Relaxed structures: Im-3m Li(110) on I4/mcm Zr2Ni(211)

15 cells of Li(110) on 3 of Zr2Ni(211), with [1-1-1] along [11-3]; the film is strained by +1.5% and −0.4% in the plane and +0.0% along its normal. The learned potential PET-MAD placed the film on the substrate, for up to three pairs of terminations. DFT then relaxed up to 6 Å on each side of the interface, with the rest of the substrate held and the rest of the film rigid, and the same atoms of each slab alone.

The interface (Li75Ni30Zr60), relaxed in r2SCAN+rVV10:
165
Lattice="3.9083 8.1971 0 -11.8688 8.1971 0 0 0 35.84" pbc="T T F"
Zr -7.299 7.164 6.677
Zr -2.04 7.164 6.677
Zr 3.219 7.164 6.677
Zr -1.856 3.687 7.024
Zr -10.148 9.286 6.994
Zr -4.889 9.286 6.994
Zr 0.37 9.286 6.994
Zr -8.466 11.884 7.024
Zr -3.207 11.884 7.024
Ni -0.875 1.367 7.524
Zr -4.748 5.96 7.456
Zr 0.511 5.96 7.456
Ni -7.485 9.564 7.524
Ni -2.226 9.564 7.524
Zr -6.099 14.157 7.456
Ni -8.697 7.777 8.808
Ni -3.438 7.777 8.808
Ni 1.822 7.777 8.808
Zr -4.615 3.397 8.992
Zr 0.644 3.397 8.992
Zr -5.966 11.594 8.992
Zr -7.265 5.419 9.366
Zr -2.006 5.419 9.366
Zr -8.616 13.616 9.366
Zr -11.295 8.237 9.491
Zr -6.036 8.237 9.491
Zr -0.776 8.237 9.491
Zr -2.055 2.175 9.841
Zr -8.665 10.373 9.841
Zr -3.406 10.373 9.841
Ni -4.662 5.922 10.116
Ni 0.597 5.922 10.116
Ni -6.013 14.12 10.116
Ni -0.698 4.043 11.363
Ni -7.308 12.241 11.363
Ni -2.049 12.241 11.363
Zr -8.59 7.836 11.546
Zr -3.331 7.836 11.546
Zr 1.928 7.836 11.546
Zr 0.627 1.741 11.971
Zr -3.329 4.5 12.01
Zr 1.93 4.5 12.01
Zr -5.982 9.939 11.971
Zr -0.723 9.939 11.971
Zr -4.68 12.697 12.01
Zr -5.987 6.6 12.405
Zr -0.728 6.6 12.405
Zr -7.338 14.797 12.405
Ni -2.002 2.178 12.622
Ni -8.612 10.375 12.622
Ni -3.353 10.375 12.622
Ni -4.654 8.496 13.844
Ni -9.936 8.504 13.857
Ni 0.607 8.491 13.883
Zr -5.912 4.093 14.101
Zr -0.663 4.096 14.132
Zr -7.289 12.288 14.122
Zr -0.708 0.747 14.539
Zr -8.567 6.166 14.452
Zr -3.276 6.166 14.466
Zr 1.933 6.162 14.499
Zr -7.311 8.943 14.505
Zr -2.024 8.928 14.514
Zr -3.321 2.854 14.915
Zr -4.696 11.049 14.881
Zr -9.963 11.07 14.939
Ni -5.914 6.615 15.153
Ni -0.658 6.636 15.207
Ni -7.284 14.808 15.185
Ni -1.918 4.774 16.519
Ni -3.268 12.965 16.48
Zr -9.882 8.52 16.552
Zr -4.607 8.509 16.562
Ni -8.528 12.922 16.555
Zr 0.617 8.535 16.657
Zr -0.701 2.359 17.046
Zr -4.56 5.164 16.98
Zr -7.29 10.548 17.005
Zr -2.082 10.621 16.954
Zr -5.882 13.296 16.978
Zr 0.667 5.13 17.058
Zr -7.257 7.248 17.286
Zr 3.251 7.163 17.335
Zr -2.023 7.272 17.361
Ni -3.324 2.971 17.625
Ni -4.649 11.045 17.603
Ni -9.935 11.102 17.708
Ni -11.188 9.03 18.667
Ni -5.915 9.097 18.709
Ni -0.803 9.41 18.716
Li -3.368 12.817 19.111
Li -1.909 4.662 19.218
Li -8.054 12.571 19.175
Li -4.509 6.915 19.467
Li -3.287 9.527 19.491
Li -6.119 15.05 19.518
Li -2.41 1.705 19.597
Li -0.013 7.304 19.632
Li -8.718 9.61 19.559
Li -4.767 3.621 19.732
Li -5.658 11.361 19.836
Li 0.367 2.845 19.911
Li 1.579 5.25 19.928
Li -7.115 7.367 20.244
Li 2.968 7.822 20.184
Li -2.346 7.093 21.63
Li -0.794 9.587 21.645
Li -4.871 8.956 21.836
Li -10.756 8.515 21.866
Li -3.125 11.517 21.999
Li -5.009 13.953 22.023
Li -3.308 4.154 22.086
Li -0.291 4.889 22.093
Li -5.604 5.96 22.138
Li -9.667 11.287 22.098
Li -8.236 13.917 22.077
Li -1.316 1.96 22.226
Li 1.17 7.443 22.297
Li -7.824 8.781 22.336
Li -6.613 11.422 22.289
Li 0.32 2.292 24.516
Li -5.209 3.932 24.516
Li -1.793 4.478 24.516
Li 1.623 5.024 24.516
Li -7.322 6.117 24.516
Li -3.906 6.664 24.516
Li -0.49 7.21 24.516
Li 2.926 7.757 24.516
Li -9.436 8.303 24.516
Li -6.02 8.85 24.516
Li -2.604 9.396 24.516
Li 0.812 9.943 24.516
Li -8.133 11.036 24.516
Li -4.717 11.582 24.516
Li -6.83 13.768 24.516
Li -1.385 2.005 26.934
Li -3.498 4.19 26.934
Li -0.082 4.737 26.934
Li -5.611 6.376 26.934
Li -2.195 6.923 26.934
Li 1.221 7.469 26.934
Li -11.14 8.016 26.934
Li -7.724 8.562 26.934
Li -4.309 9.109 26.934
Li -0.893 9.655 26.934
Li -9.838 10.748 26.934
Li -6.422 11.295 26.934
Li -3.006 11.841 26.934
Li -8.535 13.48 26.934
Li -5.119 14.027 26.934
Li 0.32 2.293 29.297
Li -5.209 3.932 29.297
Li -1.793 4.479 29.297
Li 1.623 5.025 29.297
Li -7.322 6.118 29.297
Li -3.906 6.665 29.297
Li -0.49 7.211 29.297
Li 2.926 7.758 29.297
Li -9.435 8.304 29.297
Li -6.019 8.851 29.297
Li -2.604 9.397 29.297
Li 0.813 9.944 29.297
Li -8.133 11.037 29.297
Li -4.717 11.583 29.297
Li -6.83 13.769 29.297

The strained slab of Im-3m Li(110) alone (Li75), relaxed in r2SCAN+rVV10:
75
Lattice="3.9083 8.1971 0 -11.8688 8.1971 0 0 0 23.04" pbc="T T F"
Li 0.314 2.313 6.742
Li -5.216 3.953 6.742
Li -1.8 4.499 6.742
Li 1.616 5.046 6.742
Li -7.329 6.138 6.742
Li -3.913 6.685 6.742
Li -0.497 7.231 6.742
Li 2.919 7.778 6.742
Li -9.442 8.324 6.742
Li -6.026 8.871 6.742
Li -2.61 9.417 6.742
Li 0.806 9.964 6.742
Li -8.139 11.057 6.742
Li -4.723 11.603 6.742
Li -6.837 13.789 6.742
Li -1.392 2.028 9.104
Li -3.505 4.214 9.104
Li -0.089 4.76 9.104
Li -5.618 6.4 9.104
Li -2.202 6.946 9.104
Li 1.214 7.493 9.104
Li -11.148 8.039 9.104
Li -7.732 8.586 9.104
Li -4.316 9.132 9.104
Li -0.9 9.679 9.104
Li -9.845 10.772 9.104
Li -6.429 11.318 9.104
Li -3.013 11.865 9.104
Li -8.542 13.504 9.104
Li -5.126 14.05 9.104
Li 0.314 2.311 11.517
Li -5.215 3.95 11.517
Li -1.799 4.497 11.517
Li 1.617 5.043 11.517
Li -7.329 6.136 11.517
Li -3.913 6.683 11.517
Li -0.497 7.229 11.517
Li 2.919 7.776 11.517
Li -9.442 8.322 11.517
Li -6.026 8.868 11.517
Li -2.61 9.415 11.517
Li 0.806 9.961 11.517
Li -8.139 11.054 11.517
Li -4.723 11.601 11.517
Li -6.836 13.787 11.517
Li -1.391 2.023 13.935
Li -3.504 4.209 13.935
Li -0.088 4.756 13.935
Li -5.618 6.395 13.935
Li -2.201 6.941 13.935
Li 1.214 7.488 13.935
Li -11.147 8.034 13.935
Li -7.731 8.581 13.935
Li -4.315 9.127 13.935
Li -0.899 9.674 13.935
Li -9.844 10.767 13.935
Li -6.428 11.313 13.935
Li -3.012 11.86 13.935
Li -8.541 13.499 13.935
Li -5.125 14.046 13.935
Li 0.314 2.312 16.298
Li -5.215 3.951 16.298
Li -1.799 4.498 16.298
Li 1.617 5.044 16.298
Li -7.328 6.137 16.298
Li -3.912 6.683 16.298
Li -0.496 7.23 16.298
Li 2.92 7.776 16.298
Li -9.442 8.323 16.298
Li -6.026 8.869 16.298
Li -2.61 9.416 16.298
Li 0.806 9.962 16.298
Li -8.139 11.055 16.298
Li -4.723 11.602 16.298
Li -6.836 13.788 16.298

The interface (Li75Ni30Zr60), relaxed in r2SCAN+rVV10:
165
Lattice="3.9083 8.1971 0 -11.8688 8.1971 0 0 0 35.84" pbc="T T F"
Ni -8.618 7.766 6.564
Ni -3.359 7.766 6.564
Ni 1.9 7.766 6.564
Zr -4.622 3.438 6.747
Zr 0.637 3.438 6.747
Zr -5.972 11.635 6.747
Zr -7.339 5.47 7.075
Zr -2.08 5.47 7.075
Zr -11.254 8.275 7.068
Zr -5.995 8.275 7.068
Zr -0.736 8.275 7.068
Zr -8.69 13.667 7.075
Zr -2.062 2.168 7.474
Zr -8.672 10.365 7.474
Zr -3.413 10.365 7.474
Ni -4.754 5.888 7.569
Ni 0.505 5.888 7.569
Ni -6.105 14.085 7.569
Ni -0.731 4.052 8.896
Ni -7.341 12.249 8.896
Ni -2.082 12.249 8.896
Zr -8.589 7.822 9.103
Zr -3.33 7.822 9.103
Zr 1.929 7.822 9.103
Zr 0.639 1.714 9.487
Zr -5.971 9.912 9.487
Zr -0.712 9.912 9.487
Zr -3.36 4.481 9.565
Zr 1.899 4.481 9.565
Zr -4.711 12.679 9.565
Zr -5.992 6.596 9.946
Zr -0.733 6.596 9.946
Zr -7.343 14.793 9.946
Ni -1.999 2.169 10.193
Ni -8.609 10.366 10.193
Ni -3.35 10.366 10.193
Ni -9.915 8.488 11.453
Ni -4.656 8.488 11.453
Ni 0.603 8.488 11.453
Zr -0.671 4.066 11.67
Zr -7.281 12.263 11.67
Zr -2.022 12.263 11.67
Zr -0.675 0.727 12.104
Zr -8.588 6.166 12.065
Zr -3.329 6.166 12.065
Zr 1.93 6.166 12.065
Zr -7.285 8.925 12.104
Zr -2.026 8.925 12.104
Zr -3.333 2.828 12.499
Zr -9.943 11.025 12.499
Zr -4.684 11.025 12.499
Ni -5.958 6.609 12.698
Ni -0.694 6.61 12.7
Ni -7.31 14.808 12.702
Ni -2.007 4.736 13.979
Ni -8.616 12.941 13.969
Ni -3.369 12.937 13.974
Zr -9.893 8.506 14.218
Zr -4.627 8.506 14.205
Zr 0.64 8.527 14.231
Zr -2.023 10.595 14.543
Zr -0.657 2.401 14.562
Zr -4.652 5.176 14.62
Zr 0.623 5.208 14.636
Zr -7.265 10.594 14.555
Zr -6.006 13.384 14.639
Zr -7.277 7.262 15.028
Zr -2.001 7.282 15.007
Zr 3.237 7.278 15.039
Ni -9.854 11.045 15.235
Ni -3.263 2.845 15.253
Ni -4.632 11.051 15.252
Ni -11.125 9.181 16.606
Ni -5.87 9.194 16.596
Ni -0.599 9.203 16.6
Zr -1.987 4.72 16.708
Zr -3.372 12.935 16.754
Zr -8.616 12.994 16.754
Zr -4.619 6.814 17.097
Zr 0.595 6.848 17.137
Zr -8.507 9.543 17.09
Zr -3.309 9.58 17.079
Zr -5.975 15.004 17.136
Zr -1.918 1.44 17.183
Zr -4.722 3.462 17.293
Zr 0.662 3.464 17.276
Zr -6.065 11.683 17.334
Ni -2.034 7.378 17.648
Ni -7.166 7.34 17.713
Ni 3.252 7.417 17.739
Li -10.774 8.974 19.28
Li -5.94 9.243 19.295
Li -0.727 8.791 19.351
Li -1.783 5.688 19.554
Li -8.604 11.393 19.618
Li -5.827 5.622 19.675
Li 1.453 5.591 19.687
Li -2.946 11.022 19.734
Li -4.84 13.151 19.708
Li -7.574 14.201 19.674
Li -3.576 7.832 19.81
Li -3.25 3.154 19.899
Li -8.212 7.683 19.901
Li -0.455 3.194 19.992
Li 2.266 8.357 19.952
Li -4.771 10.472 22.023
Li -3.804 5.622 22.082
Li -0.434 6.191 22.103
Li -5.973 7.704 22.123
Li -8.248 9.717 22.113
Li -6.913 12.451 22.082
Li 0.254 1.139 22.197
Li 1.593 3.833 22.193
Li -9.703 7.013 22.214
Li 0.738 9.006 22.24
Li -1.323 11.223 22.174
Li 2.872 6.566 22.305
Li -2.49 8.482 22.266
Li -3.471 13.28 22.305
Li -1.79 3.448 22.435
Li -3.54 3.15 24.632
Li -0.124 3.696 24.632
Li -5.653 5.336 24.632
Li -2.237 5.882 24.632
Li 1.179 6.428 24.632
Li -7.766 7.521 24.632
Li -4.35 8.068 24.632
Li -0.934 8.614 24.632
Li 2.482 9.161 24.632
Li -9.879 9.707 24.632
Li -6.463 10.254 24.632
Li -3.047 10.8 24.632
Li -8.577 12.44 24.632
Li -5.161 12.986 24.632
Li -7.274 15.172 24.632
Li 0.285 1.223 27.05
Li -1.829 3.409 27.05
Li 1.587 3.955 27.05
Li -3.942 5.595 27.05
Li -0.526 6.141 27.05
Li 2.89 6.687 27.05
Li -9.471 7.234 27.05
Li -6.055 7.78 27.05
Li -2.639 8.327 27.05
Li 0.777 8.873 27.05
Li -8.168 9.966 27.05
Li -4.752 10.513 27.05
Li -1.336 11.059 27.05
Li -6.865 12.699 27.05
Li -3.45 13.245 27.05
Li -3.54 3.151 29.414
Li -0.124 3.697 29.414
Li -5.653 5.336 29.414
Li -2.237 5.883 29.414
Li 1.179 6.429 29.414
Li -7.766 7.522 29.414
Li -4.35 8.069 29.414
Li -0.934 8.615 29.414
Li 2.482 9.162 29.414
Li -9.879 9.708 29.414
Li -6.463 10.255 29.414
Li -3.047 10.801 29.414
Li -8.576 12.441 29.414
Li -5.16 12.987 29.414
Li -7.274 15.173 29.414

The interface (Li75Ni30Zr60), relaxed in r2SCAN+rVV10:
165
Lattice="3.9083 8.1971 0 -11.8688 8.1971 0 0 0 38.4" pbc="T T F"
Ni -0.915 1.471 7.44
Ni -7.525 9.668 7.44
Ni -2.265 9.668 7.44
Ni 1.888 7.75 8.474
Ni -8.631 7.75 8.474
Ni -3.372 7.75 8.474
Zr -4.686 3.38 8.666
Zr 0.573 3.38 8.666
Zr -6.037 11.577 8.666
Zr -7.317 5.499 9.033
Zr -2.058 5.499 9.033
Zr -11.255 8.347 8.989
Zr -5.996 8.347 8.989
Zr -0.737 8.347 8.989
Zr -8.668 13.696 9.033
Zr -2.062 2.138 9.516
Ni -4.721 5.9 9.498
Ni 0.538 5.9 9.498
Zr -8.671 10.335 9.516
Zr -3.412 10.335 9.516
Ni -6.072 14.098 9.498
Ni -0.736 4.052 10.827
Ni -7.345 12.249 10.827
Ni -2.086 12.249 10.827
Zr -8.579 7.776 11.096
Zr -3.32 7.776 11.096
Zr 1.939 7.776 11.096
Zr 0.627 1.705 11.499
Zr -3.368 4.488 11.533
Zr 1.891 4.488 11.533
Zr -5.982 9.902 11.499
Zr -0.723 9.902 11.499
Zr -4.719 12.685 11.533
Zr -5.993 6.577 11.903
Zr -0.734 6.577 11.903
Zr -7.344 14.774 11.903
Ni -2.01 2.171 12.191
Ni -8.62 10.368 12.191
Ni -3.361 10.368 12.191
Ni -9.915 8.488 13.429
Ni -4.656 8.488 13.429
Ni 0.603 8.488 13.429
Zr -0.671 4.066 13.646
Zr -7.281 12.263 13.646
Zr -2.022 12.263 13.646
Zr -8.588 6.166 14.041
Zr -3.329 6.166 14.041
Zr 1.93 6.166 14.041
Zr -0.675 0.727 14.08
Zr -7.285 8.925 14.08
Zr -2.026 8.925 14.08
Zr -3.346 2.846 14.487
Zr -9.95 11.043 14.479
Zr -4.685 11.031 14.499
Ni -7.308 14.809 14.643
Ni -5.963 6.607 14.67
Ni -0.706 6.618 14.658
Ni -2.008 4.755 15.937
Ni -8.618 12.939 15.903
Ni -3.354 12.926 15.954
Zr -9.881 8.507 16.164
Zr -4.631 8.489 16.204
Zr 0.628 8.525 16.191
Zr -0.632 2.427 16.518
Zr -7.248 10.584 16.528
Zr -4.653 5.183 16.61
Zr 0.6 5.216 16.595
Zr -1.961 10.579 16.571
Zr -6.002 13.392 16.594
Zr -7.305 7.261 17.025
Zr -2.034 7.283 17.01
Zr 3.226 7.279 16.958
Ni -3.216 2.864 17.229
Ni -4.584 11.027 17.224
Ni -9.858 11.074 17.178
Ni -11.116 9.281 18.534
Zr -8.565 12.933 18.592
Zr -1.921 4.793 18.677
Ni -5.891 9.197 18.667
Ni -0.574 9.237 18.684
Zr -3.32 12.886 18.675
Zr -6.136 15.088 18.948
Zr -1.821 1.387 19.017
Zr -4.703 6.81 19.01
Zr 0.652 6.879 18.961
Zr -8.57 9.607 18.998
Zr -3.267 9.57 19.03
Zr 0.654 3.563 19.338
Zr -6.006 11.676 19.273
Zr -4.505 3.522 19.365
Li -7.479 7.337 20.636
Li -1.837 7.518 20.617
Li 3.215 7.183 20.828
Li -10.687 9.351 21.301
Li -5.089 8.601 21.409
Li -1.635 3.354 21.489
Li 0.786 8.779 21.538
Li -9.043 12.486 21.51
Li -6.215 5.06 21.646
Li -3.427 5.583 21.616
Li -4.109 11.273 21.619
Li -6.01 13.633 21.646
Li 0.17 5.69 21.674
Li -1.487 10.111 21.656
Li -7.293 10.352 21.705
Li -3.276 8.424 23.577
Li -0.944 1.235 23.677
Li -7.236 7.811 23.67
Li -3.251 3.334 23.777
Li 0.617 3.739 23.768
Li 2.034 6.552 23.758
Li -10.529 7.366 23.793
Li -1.548 5.935 23.947
Li -9.159 10.024 23.89
Li -4.971 5.978 24.035
Li -5.601 10.419 24.017
Li -7.635 12.624 23.989
Li -4.424 13.257 24.005
Li -0.245 8.618 24.086
Li -2.292 11.237 24.073
Li -4.526 3.155 26.324
Li -1.11 3.702 26.324
Li -6.639 5.341 26.324
Li -3.223 5.888 26.324
Li 0.193 6.434 26.324
Li -8.752 7.527 26.324
Li -5.336 8.073 26.324
Li -1.92 8.62 26.324
Li 1.496 9.166 26.324
Li -10.865 9.713 26.324
Li -7.449 10.259 26.324
Li -4.033 10.806 26.324
Li -9.562 12.445 26.324
Li -6.146 12.992 26.324
Li -8.26 15.178 26.324
Li -0.701 1.228 28.742
Li -2.815 3.414 28.742
Li 0.602 3.961 28.742
Li -4.928 5.6 28.742
Li -1.512 6.147 28.742
Li 1.904 6.693 28.742
Li -10.457 7.239 28.742
Li -7.041 7.786 28.742
Li -3.625 8.332 28.742
Li -0.209 8.879 28.742
Li -9.154 9.972 28.742
Li -5.738 10.518 28.742
Li -2.322 11.065 28.742
Li -7.851 12.704 28.742
Li -4.435 13.251 28.742
Li -4.525 3.156 31.106
Li -1.109 3.703 31.106
Li -6.639 5.342 31.106
Li -3.223 5.888 31.106
Li 0.193 6.435 31.106
Li -8.752 7.528 31.106
Li -5.336 8.074 31.106
Li -1.92 8.621 31.106
Li 1.496 9.167 31.106
Li -10.865 9.714 31.106
Li -7.449 10.26 31.106
Li -4.033 10.807 31.106
Li -9.562 12.446 31.106
Li -6.146 12.993 31.106
Li -8.259 15.179 31.106
